Relaxed surfaces of ThNBr (P4/nmm)

Miller indices refer to the conventional cell with roughly a = 4.1 Å, c = 7.5 Å. A slab's termination, or an adsorbate's site, needn't be the most stable one. Unless it was free, the lattice is the bulk crystal's, which may come from another functional.

A (001) slab (4 Br, 4 N and 4 Th atoms), relaxed in r2SCAN+rVV10:
12
Lattice="4.0878 0 0 0 4.0878 0 0 0 28.9272" pbc="T T F"
Br 3.066 3.066 7.773
Th 1.022 1.022 9.498
N 3.066 1.022 10.646
N 1.022 3.066 10.646
Th 3.066 3.066 11.796
Br 1.022 1.022 13.436
Br 3.066 3.066 15.491
Th 1.022 1.022 17.131
N 3.066 1.022 18.282
N 1.022 3.066 18.282
Th 3.066 3.066 19.429
Br 1.022 1.022 21.154

A (001) slab (6 Br, 6 N and 6 Th atoms), relaxed in r2SCAN+rVV10 with the first 6 atoms held:
18
Lattice="4.0878 0 0 0 4.0878 0 0 0 36.632" pbc="T T F"
Br 3.066 3.066 15.515
Th 1.022 1.022 17.166
N 3.066 1.022 18.316
N 1.022 3.066 18.316
Th 3.066 3.066 19.466
Br 1.022 1.022 21.117
Br 3.066 3.066 7.81
Th 1.022 1.022 9.535
N 3.066 1.022 10.683
N 1.022 3.066 10.683
Th 3.066 3.066 11.832
Br 1.022 1.022 13.471
Br 3.066 3.066 23.161
Th 1.022 1.022 24.8
N 3.066 1.022 25.949
N 1.022 3.066 25.949
Th 3.066 3.066 27.097
Br 1.022 1.022 28.822
